Relaxed structures: Pnma Ni2Si(100) on P63/mmc Zn(0001)

4 cells of Ni2Si(100) on 17 of Zn(0001), with [001] along [5-4-10]; the film is strained by +0.8% and −2.6% in the plane and +1.7% along its normal. The learned potential PET-MAD placed the film on the substrate, for up to three pairs of terminations. DFT then relaxed up to 6 Å on each side of the interface, with the rest of the substrate held and the rest of the film rigid, and the same atoms of each slab alone.

The interface (80 Ni, 40 Si and 85 Zn atoms), relaxed in r2SCAN+rVV10:
205
Lattice="-1.3139 6.8271 0 -14.4527 -2.2757 0 0 0 35.84" pbc="T T F"
Zn -13.147 -1.517 6.754
Zn -10.519 -1.517 6.754
Zn -14.461 0.759 6.754
Zn -11.833 0.759 6.754
Zn -9.205 0.759 6.754
Zn -6.577 0.759 6.754
Zn -3.95 0.759 6.754
Zn -1.322 0.759 6.754
Zn -13.147 3.034 6.754
Zn -10.519 3.034 6.754
Zn -7.891 3.034 6.754
Zn -5.263 3.034 6.754
Zn -2.636 3.034 6.754
Zn -9.205 5.31 6.754
Zn -6.577 5.31 6.754
Zn -3.95 5.31 6.754
Zn -1.322 5.31 6.754
Zn -14.458 -0.759 9.132
Zn -11.83 -0.759 9.132
Zn -9.202 -0.759 9.132
Zn -6.574 -0.759 9.132
Zn -13.144 1.516 9.132
Zn -10.516 1.516 9.132
Zn -7.888 1.516 9.132
Zn -5.261 1.516 9.132
Zn -2.633 1.516 9.132
Zn -14.458 3.792 9.132
Zn -11.83 3.792 9.132
Zn -9.202 3.792 9.132
Zn -6.574 3.792 9.132
Zn -3.947 3.792 9.132
Zn -1.319 3.792 9.132
Zn -5.261 6.068 9.132
Zn -2.633 6.068 9.132
Zn -13.139 -1.517 11.428
Zn -10.511 -1.517 11.428
Zn -14.453 0.759 11.428
Zn -11.825 0.759 11.428
Zn -9.197 0.759 11.428
Zn -6.569 0.759 11.428
Zn -3.942 0.759 11.428
Zn -1.314 0.759 11.428
Zn -13.139 3.034 11.428
Zn -10.511 3.034 11.428
Zn -7.883 3.034 11.428
Zn -5.255 3.034 11.428
Zn -2.628 3.034 11.428
Zn -9.197 5.31 11.428
Zn -6.569 5.31 11.428
Zn -3.942 5.31 11.428
Zn -1.314 5.31 11.428
Zn -9.185 -0.708 13.543
Zn -6.315 -0.647 13.623
Zn -10.605 1.446 13.589
Zn -9.079 3.777 13.597
Zn -12.01 -0.685 13.695
Zn -2.659 1.499 13.652
Zn -11.883 3.683 13.708
Zn -6.504 3.809 13.737
Zn -3.948 3.849 13.689
Zn -1.209 3.861 13.677
Zn -2.638 6.101 13.664
Zn -14.47 3.806 13.815
Zn -14.523 -0.71 14.092
Zn -7.919 1.523 14.148
Zn -5.181 1.582 14.291
Zn -13.185 1.576 14.61
Zn -5.035 6.111 14.675
Zn -9.225 5.406 15.518
Zn -10.431 -1.451 15.572
Zn -10.176 2.798 15.643
Zn -2.494 2.994 15.736
Zn -12.898 -1.74 16.125
Zn -1.87 0.71 16.072
Zn -5.176 3.803 16.182
Zn -3.029 5.222 16.342
Zn -6.907 5.878 16.255
Zn -15.007 2.612 16.387
Zn -6.749 1.416 16.452
Zn -9.17 0.548 16.612
Zn -11.797 0.695 16.738
Zn -14.555 0.074 16.756
Zn -12.254 3.224 16.849
Zn -4.219 1.469 16.919
Zn -8.207 3.571 16.979
Ni -4.971 5.967 17.653
Ni -1.538 6.748 17.712
Ni -11.06 -1.406 17.84
Ni -7.47 -0.915 17.796
Ni -10.095 2.318 18.092
Ni -2.856 3.589 18.127
Ni -13.583 1.797 18.208
Ni -6.207 3.039 18.216
Ni -2.335 1.171 18.612
Ni -5.739 0.596 18.686
Ni -13.181 -0.566 18.815
Si -14 4.048 18.826
Si -10.375 4.597 18.79
Si -6.76 5.199 18.922
Ni -9.471 0.005 19.032
Si -7.851 1.514 18.967
Si -3.149 5.787 19.016
Si -0.76 2.676 19.191
Si -11.55 0.908 19.332
Si -4.29 2.141 19.387
Ni -11.988 3.196 19.496
Ni -8.373 3.718 19.491
Ni -1.134 4.887 19.555
Ni -4.74 4.336 19.662
Ni -7.416 -0.653 20.21
Ni -3.867 -0.089 20.178
Ni -0.377 0.496 20.177
Ni -11.168 -1.274 20.25
Ni -13.482 1.251 20.626
Ni -9.804 1.864 20.606
Ni -6.295 2.35 20.605
Ni -2.56 2.959 20.614
Ni -10.308 4.297 21.122
Ni -13.926 3.712 21.169
Ni -6.699 4.841 21.213
Ni -3.075 5.411 21.273
Si -13.072 -0.906 21.447
Si -9.417 -0.323 21.435
Si -5.804 0.235 21.477
Si -2.211 0.801 21.493
Si -11.885 2.783 21.727
Si -8.292 3.338 21.747
Si -1.036 4.486 21.794
Si -4.68 3.921 21.851
Ni -11.455 0.571 22.068
Ni -7.848 1.131 22.114
Ni -4.23 1.719 22.063
Ni -0.619 2.273 22.101
Ni -12.28 4.934 22.659
Ni -8.691 5.498 22.651
Ni -5.081 6.109 22.665
Ni -1.437 6.661 22.658
Ni -13.571 1.934 23.076
Ni -9.997 2.505 23.067
Ni -6.387 3.055 23.082
Ni -2.745 3.62 23.087
Ni -13.123 -0.533 23.74
Ni -9.51 0.036 23.74
Ni -5.897 0.605 23.74
Ni -2.284 1.174 23.74
Si -13.997 4.079 23.972
Si -10.384 4.648 23.972
Si -6.771 5.217 23.972
Si -3.158 5.786 23.972
Si -11.534 0.95 24.327
Si -7.92 1.519 24.327
Si -4.307 2.088 24.327
Si -0.694 2.656 24.327
Ni -11.968 3.171 24.576
Ni -8.355 3.74 24.576
Ni -4.742 4.309 24.576
Ni -1.129 4.878 24.576
Ni -11.133 -1.262 25.133
Ni -7.52 -0.694 25.133
Ni -3.907 -0.125 25.133
Ni -0.294 0.444 25.133
Ni -13.463 1.368 25.537
Ni -9.85 1.937 25.537
Ni -6.237 2.506 25.537
Ni -2.623 3.075 25.537
Ni -13.929 3.727 26.256
Ni -10.316 4.296 26.256
Ni -6.703 4.865 26.256
Ni -3.09 5.434 26.256
Si -13.065 -0.864 26.352
Si -9.452 -0.295 26.352
Si -5.838 0.274 26.352
Si -2.225 0.843 26.352
Ni -11.469 0.607 26.866
Ni -7.856 1.176 26.866
Ni -4.242 1.745 26.866
Ni -0.629 2.313 26.866
Si -11.913 2.849 26.889
Si -8.3 3.418 26.889
Si -4.687 3.987 26.889
Si -1.074 4.556 26.889
Ni -11.016 -1.735 27.644
Ni -7.403 -1.166 27.644
Ni -3.79 -0.597 27.644
Ni -0.177 -0.028 27.644
Ni -13.564 1.711 28.045
Ni -9.95 2.28 28.045
Ni -6.337 2.849 28.045
Ni -2.724 3.417 28.045
Ni -13.108 -0.603 28.63
Ni -9.495 -0.034 28.63
Ni -5.882 0.535 28.63
Ni -2.268 1.104 28.63
Si -13.975 3.989 28.77
Si -10.362 4.558 28.77
Si -6.749 5.127 28.77
Si -3.136 5.696 28.77
Si -11.524 0.896 29.157
Si -7.911 1.464 29.157
Si -4.298 2.033 29.157
Si -0.684 2.602 29.157
Ni -11.966 3.116 29.229
Ni -8.353 3.685 29.229
Ni -4.739 4.254 29.229
Ni -1.126 4.823 29.229

The strained slab of Pnma Ni2Si(100) alone (80 Ni and 40 Si atoms), relaxed in r2SCAN+rVV10:
120
Lattice="-1.3139 6.8271 0 -14.4527 -2.2757 0 0 0 25.6" pbc="T T F"
Ni -11.036 -1.48 7.114
Ni -7.423 -0.911 7.113
Ni -3.809 -0.342 7.113
Ni -0.196 0.226 7.113
Ni -13.516 1.796 7.385
Ni -9.904 2.365 7.385
Ni -6.29 2.934 7.384
Ni -2.678 3.503 7.384
Si -11.481 0.88 7.901
Si -7.868 1.448 7.892
Si -4.255 2.017 7.895
Si -0.642 2.586 7.89
Si -13.955 3.998 7.885
Si -10.342 4.566 7.885
Si -6.729 5.136 7.885
Si -3.116 5.705 7.886
Ni -13.072 -0.584 8.221
Ni -9.458 -0.015 8.221
Ni -5.846 0.554 8.221
Ni -2.232 1.123 8.221
Ni -11.93 3.127 8.605
Ni -8.316 3.694 8.604
Ni -4.703 4.264 8.604
Ni -1.09 4.832 8.604
Ni -11.098 -1.301 9.48
Ni -7.484 -0.734 9.48
Ni -3.871 -0.164 9.48
Ni -0.258 0.404 9.48
Ni -13.45 1.251 9.828
Ni -9.839 1.82 9.828
Ni -6.224 2.389 9.828
Ni -2.612 2.958 9.828
Ni -13.909 3.699 10.269
Ni -10.296 4.268 10.268
Ni -6.683 4.837 10.268
Ni -3.07 5.406 10.269
Si -13.032 -0.897 10.637
Si -9.418 -0.328 10.637
Si -5.805 0.241 10.637
Si -2.192 0.81 10.637
Si -11.876 2.74 10.843
Si -8.262 3.309 10.841
Si -4.649 3.878 10.842
Si -1.036 4.447 10.841
Ni -11.44 0.554 11.319
Ni -7.827 1.123 11.318
Ni -4.214 1.692 11.319
Ni -0.601 2.261 11.318
Ni -12.265 4.88 11.858
Ni -8.652 5.448 11.858
Ni -5.039 6.017 11.858
Ni -1.426 6.586 11.858
Ni -13.587 1.956 12.257
Ni -9.973 2.525 12.257
Ni -6.36 3.094 12.257
Ni -2.747 3.663 12.257
Ni -13.108 -0.534 12.937
Ni -9.495 0.035 12.937
Ni -5.882 0.604 12.937
Ni -2.269 1.173 12.937
Si -13.982 4.079 13.169
Si -10.369 4.647 13.169
Si -6.756 5.216 13.169
Si -3.143 5.785 13.169
Si -11.519 0.949 13.524
Si -7.905 1.518 13.524
Si -4.292 2.087 13.524
Si -0.679 2.656 13.524
Ni -11.953 3.17 13.774
Ni -8.34 3.739 13.774
Ni -4.727 4.308 13.774
Ni -1.114 4.877 13.774
Ni -11.118 -1.263 14.33
Ni -7.505 -0.694 14.33
Ni -3.892 -0.125 14.33
Ni -0.279 0.444 14.33
Ni -13.448 1.367 14.734
Ni -9.835 1.936 14.734
Ni -6.222 2.505 14.734
Ni -2.609 3.074 14.734
Si -13.05 -0.865 15.549
Si -9.437 -0.296 15.549
Si -5.824 0.273 15.549
Si -2.211 0.842 15.549
Ni -13.915 3.727 15.453
Ni -10.301 4.296 15.453
Ni -6.688 4.865 15.453
Ni -3.075 5.433 15.453
Ni -11.454 0.606 16.063
Ni -7.841 1.175 16.063
Ni -4.228 1.744 16.063
Ni -0.614 2.313 16.063
Si -11.898 2.849 16.086
Si -8.285 3.418 16.086
Si -4.672 3.987 16.086
Si -1.059 4.556 16.086
Ni -12.315 5.091 16.842
Ni -8.702 5.66 16.842
Ni -5.089 6.229 16.842
Ni -1.476 6.798 16.842
Ni -13.549 1.71 17.242
Ni -9.936 2.279 17.242
Ni -6.322 2.848 17.242
Ni -2.709 3.417 17.242
Ni -13.093 -0.604 17.827
Ni -9.48 -0.035 17.827
Ni -5.867 0.534 17.827
Ni -2.254 1.103 17.827
Si -13.96 3.989 17.967
Si -10.347 4.558 17.967
Si -6.734 5.127 17.967
Si -3.121 5.695 17.967
Si -11.509 0.895 18.354
Si -7.896 1.464 18.354
Si -4.283 2.033 18.354
Si -0.669 2.602 18.354
Ni -11.951 3.115 18.426
Ni -8.338 3.684 18.426
Ni -4.725 4.253 18.426
Ni -1.111 4.822 18.426

The interface (80 Ni, 40 Si and 85 Zn atoms), relaxed in r2SCAN+rVV10:
205
Lattice="-1.3139 6.8271 0 -14.4527 -2.2757 0 0 0 35.84" pbc="T T F"
Zn -13.147 -1.517 6.616
Zn -10.519 -1.517 6.616
Zn -14.461 0.759 6.616
Zn -11.833 0.759 6.616
Zn -9.205 0.759 6.616
Zn -6.577 0.759 6.616
Zn -3.95 0.759 6.616
Zn -1.322 0.759 6.616
Zn -13.147 3.034 6.616
Zn -10.519 3.034 6.616
Zn -7.891 3.034 6.616
Zn -5.263 3.034 6.616
Zn -2.636 3.034 6.616
Zn -9.205 5.31 6.616
Zn -6.577 5.31 6.616
Zn -3.95 5.31 6.616
Zn -1.322 5.31 6.616
Zn -14.458 -0.759 8.993
Zn -11.83 -0.759 8.993
Zn -9.202 -0.759 8.993
Zn -6.574 -0.759 8.993
Zn -13.144 1.516 8.993
Zn -10.516 1.516 8.993
Zn -7.888 1.516 8.993
Zn -5.261 1.516 8.993
Zn -2.633 1.516 8.993
Zn -14.458 3.792 8.993
Zn -11.83 3.792 8.993
Zn -9.202 3.792 8.993
Zn -6.574 3.792 8.993
Zn -3.947 3.792 8.993
Zn -1.319 3.792 8.993
Zn -5.261 6.068 8.993
Zn -2.633 6.068 8.993
Zn -13.139 -1.517 11.29
Zn -10.511 -1.517 11.29
Zn -14.453 0.759 11.29
Zn -11.825 0.759 11.29
Zn -9.197 0.759 11.29
Zn -6.569 0.759 11.29
Zn -3.942 0.759 11.29
Zn -1.314 0.759 11.29
Zn -13.139 3.034 11.29
Zn -10.511 3.034 11.29
Zn -7.883 3.034 11.29
Zn -5.255 3.034 11.29
Zn -2.628 3.034 11.29
Zn -9.197 5.31 11.29
Zn -6.569 5.31 11.29
Zn -3.942 5.31 11.29
Zn -1.314 5.31 11.29
Zn -10.497 1.544 13.418
Zn -6.591 -0.755 13.5
Zn -2.611 1.475 13.506
Zn -7.756 1.596 13.506
Zn -14.501 3.755 13.52
Zn -11.898 3.862 13.462
Zn -5.301 5.996 13.537
Zn -14.444 -0.777 13.626
Zn -11.813 -0.674 13.642
Zn -9.15 -0.718 13.606
Zn -9.171 3.829 13.572
Zn -3.972 3.763 13.602
Zn -1.321 3.767 13.79
Zn -2.642 6.027 13.752
Zn -13.079 1.583 13.86
Zn -6.601 3.77 14.162
Zn -5.026 1.59 14.403
Zn -10.778 2.933 15.503
Zn -9.424 0.878 15.691
Zn -12.949 -1.6 15.758
Zn -10.446 -1.475 15.77
Zn -5.489 -0.734 15.757
Zn -3.051 -0.063 15.791
Zn -14.378 0.644 15.912
Zn -7.004 1.371 15.946
Zn -2.63 2.627 15.902
Zn -1.572 4.909 16.121
Zn -7.932 -1.09 16.333
Zn -13.036 2.963 16.276
Zn -5.114 4.235 16.373
Zn -0.823 0.572 16.466
Zn -8.585 3.211 16.505
Zn -11.892 0.655 16.74
Zn -4.751 1.734 17.028
Ni -10.726 4.165 17.646
Ni -14.67 3.777 17.736
Ni -7.252 4.759 17.691
Ni -3.4 5.451 17.667
Ni -9.904 -0.18 17.981
Ni -13.683 -0.582 18.055
Ni -2.672 1.071 18.076
Ni -6.409 0.35 18.154
Si -11.585 -1.673 18.384
Si -4.277 -0.56 18.437
Si -14.146 1.59 18.423
Si -10.393 2.002 18.439
Si -6.827 2.577 18.412
Si -3.115 3.269 18.448
Si -7.962 -1.115 18.889
Si -0.729 0.171 18.966
Ni -12.463 2.967 18.991
Ni -5.185 4.069 18.991
Ni -8.823 3.499 19.106
Ni -1.632 4.773 19.229
Ni -11.932 0.482 19.525
Ni -8.389 1.099 19.599
Ni -4.698 1.623 19.576
Ni -1.153 2.36 19.64
Ni -11.127 4.979 20.017
Ni -14.463 4.461 20.069
Ni -7.267 5.502 20.066
Ni -3.872 6.089 20.062
Ni -14.132 1.951 20.708
Ni -10.523 2.503 20.677
Ni -6.897 3.033 20.677
Ni -3.292 3.635 20.724
Si -13.663 -0.259 20.903
Si -10.086 0.292 20.934
Si -6.441 0.82 20.881
Si -2.846 1.416 20.922
Si -12.541 3.455 21.231
Si -5.326 4.562 21.238
Si -8.918 3.978 21.297
Si -1.699 5.104 21.42
Ni -8.052 -0.647 21.481
Ni -0.809 0.504 21.474
Ni -11.657 -1.164 21.58
Ni -4.439 -0.051 21.565
Ni -12.147 1.268 22.086
Ni -8.526 1.788 22.103
Ni -4.924 2.378 22.097
Ni -1.289 2.913 22.123
Ni -14.435 3.762 22.549
Ni -10.84 4.312 22.525
Ni -7.23 4.876 22.537
Ni -3.645 5.463 22.544
Ni -13.616 -0.644 23.188
Ni -10.003 -0.075 23.188
Ni -6.39 0.494 23.188
Ni -2.776 1.063 23.188
Si -14.056 1.571 23.42
Si -10.443 2.14 23.42
Si -6.83 2.709 23.42
Si -3.217 3.278 23.42
Si -11.592 -1.558 23.775
Si -7.979 -0.989 23.775
Si -4.366 -0.42 23.775
Si -0.753 0.149 23.775
Ni -12.467 3.054 24.007
Ni -8.853 3.623 24.007
Ni -5.24 4.192 24.007
Ni -1.627 4.761 24.007
Ni -11.996 0.653 24.573
Ni -8.382 1.221 24.573
Ni -4.769 1.79 24.573
Ni -1.156 2.359 24.573
Ni -14.595 4.296 25.013
Ni -10.982 4.865 25.013
Ni -7.368 5.434 25.013
Ni -3.755 6.003 25.013
Ni -14.118 1.918 25.661
Ni -10.505 2.487 25.661
Ni -6.891 3.056 25.661
Ni -3.278 3.625 25.661
Si -13.681 -0.313 25.78
Si -10.068 0.256 25.78
Si -6.455 0.825 25.78
Si -2.842 1.393 25.78
Si -12.517 3.36 26.322
Si -8.903 3.929 26.322
Si -5.29 4.498 26.322
Si -1.677 5.067 26.322
Ni -11.66 -1.238 26.383
Ni -8.046 -0.669 26.383
Ni -4.433 -0.101 26.383
Ni -0.82 0.468 26.383
Ni -12.116 1.158 27.018
Ni -8.502 1.727 27.018
Ni -4.889 2.296 27.018
Ni -1.276 2.865 27.018
Ni -14.444 3.786 27.527
Ni -10.831 4.355 27.527
Ni -7.218 4.924 27.527
Ni -3.605 5.493 27.527
Ni -13.621 -0.696 28.015
Ni -10.008 -0.127 28.015
Ni -6.395 0.442 28.015
Ni -2.782 1.011 28.015
Si -14.025 1.458 28.644
Si -10.412 2.027 28.644
Si -6.798 2.596 28.644
Si -3.185 3.165 28.644
Si -11.588 -1.618 28.689
Si -7.975 -1.049 28.689
Si -4.362 -0.48 28.689
Si -0.748 0.089 28.689
Ni -12.437 2.995 28.721
Ni -8.824 3.564 28.721
Ni -5.211 4.133 28.721
Ni -1.597 4.702 28.721
Ni -11.997 0.542 29.35
Ni -8.384 1.111 29.35
Ni -4.77 1.68 29.35
Ni -1.157 2.249 29.35

The strained slab of Pnma Ni2Si(100) alone (80 Ni and 40 Si atoms), relaxed in r2SCAN+rVV10:
120
Lattice="-1.3139 6.8271 0 -14.4527 -2.2757 0 0 0 25.6" pbc="T T F"
Ni -14.488 3.719 6.966
Ni -10.876 4.287 6.965
Ni -7.261 4.856 6.965
Ni -3.65 5.425 6.966
Si -11.586 -1.626 7.583
Si -7.972 -1.058 7.58
Ni -13.617 -0.649 7.633
Si -4.359 -0.488 7.584
Ni -10.002 -0.079 7.633
Si -0.746 0.08 7.581
Ni -6.391 0.489 7.633
Ni -2.776 1.059 7.633
Si -14.093 1.572 7.605
Si -10.481 2.141 7.605
Si -6.867 2.71 7.605
Si -3.254 3.279 7.605
Ni -12.497 3.039 8.271
Ni -8.884 3.608 8.269
Ni -5.271 4.177 8.271
Ni -1.657 4.746 8.27
Ni -11.999 0.68 8.821
Ni -8.386 1.25 8.822
Ni -4.773 1.818 8.821
Ni -1.16 2.388 8.822
Ni -14.601 4.374 9.329
Ni -10.988 4.943 9.329
Ni -7.375 5.512 9.329
Ni -3.762 6.081 9.329
Ni -14.14 1.935 9.911
Ni -10.527 2.504 9.911
Ni -6.913 3.073 9.911
Ni -3.3 3.642 9.911
Si -13.69 -0.293 10.063
Si -10.076 0.276 10.063
Si -6.463 0.845 10.063
Si -2.85 1.413 10.063
Si -12.559 3.469 10.466
Si -8.946 4.038 10.465
Si -5.332 4.607 10.466
Si -1.719 5.176 10.465
Ni -11.677 -1.153 10.761
Ni -8.064 -0.583 10.761
Ni -4.451 -0.015 10.761
Ni -0.838 0.554 10.761
Ni -12.163 1.272 11.333
Ni -8.55 1.841 11.333
Ni -4.936 2.41 11.333
Ni -1.323 2.979 11.333
Ni -14.468 3.76 11.775
Ni -10.855 4.328 11.775
Ni -7.242 4.897 11.775
Ni -3.628 5.466 11.775
Ni -13.635 -0.615 12.402
Ni -10.022 -0.047 12.402
Ni -6.409 0.522 12.402
Ni -2.796 1.091 12.402
Si -14.075 1.599 12.635
Si -10.462 2.168 12.635
Si -6.849 2.737 12.635
Si -3.236 3.306 12.635
Si -11.612 -1.529 12.989
Si -7.999 -0.96 12.989
Si -4.386 -0.391 12.989
Si -0.772 0.177 12.989
Ni -12.486 3.083 13.221
Ni -8.873 3.652 13.221
Ni -5.26 4.221 13.221
Ni -1.646 4.79 13.221
Ni -12.015 0.681 13.788
Ni -8.402 1.25 13.788
Ni -4.789 1.819 13.788
Ni -1.175 2.388 13.788
Ni -14.614 4.325 14.227
Ni -11.001 4.894 14.227
Ni -7.388 5.463 14.227
Ni -3.775 6.032 14.227
Ni -14.137 1.947 14.875
Ni -10.524 2.516 14.875
Ni -6.911 3.085 14.875
Ni -3.297 3.653 14.875
Si -13.701 -0.285 14.995
Si -10.087 0.284 14.995
Si -6.474 0.853 14.995
Si -2.861 1.422 14.995
Si -12.536 3.389 15.537
Si -8.923 3.958 15.537
Si -5.309 4.526 15.537
Si -1.696 5.095 15.537
Ni -11.679 -1.21 15.597
Ni -8.066 -0.641 15.597
Ni -4.453 -0.072 15.597
Ni -0.84 0.497 15.597
Ni -12.135 1.187 16.233
Ni -8.522 1.756 16.233
Ni -4.909 2.325 16.233
Ni -1.295 2.894 16.233
Ni -14.464 3.815 16.741
Ni -10.85 4.384 16.741
Ni -7.237 4.953 16.741
Ni -3.624 5.522 16.741
Ni -13.641 -0.667 17.229
Ni -10.028 -0.099 17.229
Ni -6.415 0.47 17.229
Ni -2.801 1.039 17.229
Si -11.607 -1.589 17.904
Si -7.994 -1.02 17.904
Si -4.381 -0.451 17.904
Si -0.768 0.118 17.904
Si -14.044 1.486 17.858
Si -10.431 2.055 17.858
Si -6.818 2.624 17.858
Ni -12.456 3.023 17.936
Si -3.204 3.193 17.858
Ni -8.843 3.592 17.936
Ni -5.23 4.161 17.936
Ni -1.617 4.73 17.936
Ni -12.016 0.571 18.564
Ni -8.403 1.14 18.564
Ni -4.79 1.709 18.564
Ni -1.177 2.278 18.564

The interface (80 Ni, 40 Si and 85 Zn atoms), relaxed in r2SCAN+rVV10:
205
Lattice="-1.3139 6.8271 0 -14.4527 -2.2757 0 0 0 35.84" pbc="T T F"
Zn -13.147 -1.517 6.617
Zn -10.519 -1.517 6.617
Zn -14.461 0.759 6.617
Zn -11.833 0.759 6.617
Zn -9.205 0.759 6.617
Zn -6.577 0.759 6.617
Zn -3.95 0.759 6.617
Zn -1.322 0.759 6.617
Zn -13.147 3.034 6.617
Zn -10.519 3.034 6.617
Zn -7.891 3.034 6.617
Zn -5.263 3.034 6.617
Zn -2.636 3.034 6.617
Zn -9.205 5.31 6.617
Zn -6.577 5.31 6.617
Zn -3.95 5.31 6.617
Zn -1.322 5.31 6.617
Zn -14.458 -0.759 8.995
Zn -11.83 -0.759 8.995
Zn -9.202 -0.759 8.995
Zn -6.574 -0.759 8.995
Zn -13.144 1.516 8.995
Zn -10.516 1.516 8.995
Zn -7.888 1.516 8.995
Zn -5.261 1.516 8.995
Zn -2.633 1.516 8.995
Zn -14.458 3.792 8.995
Zn -11.83 3.792 8.995
Zn -9.202 3.792 8.995
Zn -6.574 3.792 8.995
Zn -3.947 3.792 8.995
Zn -1.319 3.792 8.995
Zn -5.261 6.068 8.995
Zn -2.633 6.068 8.995
Zn -13.139 -1.517 11.291
Zn -10.511 -1.517 11.291
Zn -14.453 0.759 11.291
Zn -11.825 0.759 11.291
Zn -9.197 0.759 11.291
Zn -6.569 0.759 11.291
Zn -3.942 0.759 11.291
Zn -1.314 0.759 11.291
Zn -13.139 3.034 11.291
Zn -10.511 3.034 11.291
Zn -7.883 3.034 11.291
Zn -5.255 3.034 11.291
Zn -2.628 3.034 11.291
Zn -9.197 5.31 11.291
Zn -6.569 5.31 11.291
Zn -3.942 5.31 11.291
Zn -1.314 5.31 11.291
Zn -11.841 3.817 13.418
Zn -11.903 -0.686 13.547
Zn -6.51 -0.621 13.546
Zn -1.302 3.668 13.464
Zn -9.25 3.881 13.502
Zn -9.267 -0.594 13.55
Zn -2.555 1.409 13.603
Zn -13.183 1.475 13.569
Zn -3.879 3.686 13.629
Zn -14.476 3.815 13.575
Zn -6.517 3.783 13.557
Zn -5.167 6.021 13.631
Zn -7.891 1.585 13.673
Zn -2.589 6.002 13.662
Zn -10.617 1.662 13.993
Zn -14.517 -0.819 14.082
Zn -4.965 1.37 14.446
Zn -10.485 -1.57 15.542
Zn -12.782 2.894 15.622
Zn -7.958 -1.244 15.695
Zn -7.967 3.327 15.677
Zn -1.048 4.894 15.674
Zn -5.264 3.602 15.79
Zn -6.761 5.661 15.917
Zn -13.099 -1.918 15.999
Zn -2.727 2.736 15.955
Zn -13.728 0.67 16.059
Zn -9.402 0.83 16.08
Zn -3.493 5.568 16.092
Zn -6.769 1.096 16.272
Zn -10.376 3.181 16.637
Zn -0.812 1.261 17.032
Zn -4.303 0.819 17.086
Zn -11.609 -0.214 17.23
Ni -12.446 4.2 17.733
Ni -5.221 5.243 17.794
Ni -8.708 4.592 17.85
Ni -1.588 5.877 17.859
Si -8.204 2.358 18.032
Si -1.113 3.679 17.954
Si -12.118 2.019 18.084
Si -9.405 -1.183 18.189
Si -4.724 3.083 18.16
Si -2.289 -0.223 18.542
Ni -2.675 2.083 18.487
Si -5.898 -0.749 18.561
Ni -13.582 0.386 18.608
Ni -9.982 1.065 18.55
Si -13.104 -1.889 18.658
Ni -6.241 1.495 18.709
Ni -10.459 3.435 19.248
Ni -14.008 2.779 19.263
Ni -6.76 3.883 19.292
Ni -3.166 4.439 19.268
Ni -11.313 -0.893 19.65
Ni -7.868 -0.332 19.643
Ni -4.179 0.298 19.686
Ni -0.631 0.865 19.672
Ni -11.895 1.529 20.312
Ni -8.283 2.104 20.298
Ni -1.055 3.262 20.277
Ni -4.677 2.68 20.402
Si -12.33 3.758 20.519
Si -8.726 4.332 20.474
Si -5.101 4.91 20.485
Si -1.493 5.481 20.481
Si -9.863 0.605 20.822
Si -2.632 1.769 20.825
Si -13.49 0.055 20.874
Si -6.275 1.197 20.959
Ni -14.346 4.664 21.098
Ni -10.732 5.222 21.144
Ni -7.125 5.802 21.089
Ni -3.51 6.357 21.101
Ni -13.881 2.239 21.742
Ni -10.262 2.793 21.724
Ni -6.683 3.396 21.761
Ni -3.027 3.945 21.753
Ni -11.568 -0.276 22.147
Ni -7.974 0.291 22.164
Ni -4.318 0.858 22.166
Ni -0.736 1.442 22.153
Ni -12.405 4.119 22.782
Ni -8.786 4.688 22.761
Ni -5.176 5.259 22.764
Ni -1.565 5.833 22.761
Si -11.96 1.902 22.999
Si -8.359 2.474 23.011
Si -4.738 3.043 23
Si -1.123 3.616 23.008
Si -13.115 -1.797 23.375
Si -9.502 -1.228 23.375
Si -5.888 -0.659 23.375
Si -2.275 -0.091 23.375
Ni -13.555 0.418 23.607
Ni -9.941 0.987 23.607
Ni -6.328 1.556 23.607
Ni -2.715 2.124 23.607
Ni -14.023 2.85 24.235
Ni -10.409 3.419 24.235
Ni -6.796 3.988 24.235
Ni -3.183 4.557 24.235
Ni -11.419 -0.892 24.622
Ni -7.806 -0.323 24.622
Ni -4.192 0.246 24.622
Ni -0.579 0.815 24.622
Ni -11.892 1.546 25.241
Ni -8.279 2.115 25.241
Ni -4.666 2.684 25.241
Ni -1.053 3.253 25.241
Si -12.333 3.758 25.538
Si -8.72 4.327 25.538
Si -5.106 4.896 25.538
Si -1.493 5.465 25.538
Si -13.485 0.091 25.883
Si -9.872 0.66 25.883
Si -6.258 1.229 25.883
Si -2.645 1.798 25.883
Ni -14.358 4.68 26.136
Ni -10.745 5.249 26.136
Ni -7.132 5.818 26.136
Ni -3.518 6.387 26.136
Ni -13.893 2.262 26.688
Ni -10.28 2.831 26.688
Ni -6.667 3.4 26.688
Ni -3.054 3.969 26.688
Ni -11.542 -0.359 27.014
Ni -7.929 0.21 27.014
Ni -4.316 0.778 27.014
Ni -0.703 1.347 27.014
Ni -12.375 4.102 27.799
Ni -8.762 4.67 27.799
Ni -5.149 5.239 27.799
Ni -1.536 5.808 27.799
Ni -13.524 0.394 28.288
Ni -9.911 0.963 28.288
Ni -6.298 1.532 28.288
Ni -2.685 2.101 28.288
Si -11.935 1.891 28.446
Si -8.322 2.46 28.446
Si -4.709 3.028 28.446
Si -1.096 3.597 28.446
Si -13.089 -1.852 28.501
Si -9.476 -1.283 28.501
Si -5.862 -0.714 28.501
Si -2.249 -0.146 28.501
Ni -13.967 2.79 29.082
Ni -10.354 3.359 29.082
Ni -6.74 3.928 29.082
Ni -3.127 4.497 29.082
Ni -11.472 -0.571 29.351
Ni -7.858 -0.002 29.351
Ni -4.245 0.566 29.351
Ni -0.632 1.135 29.351
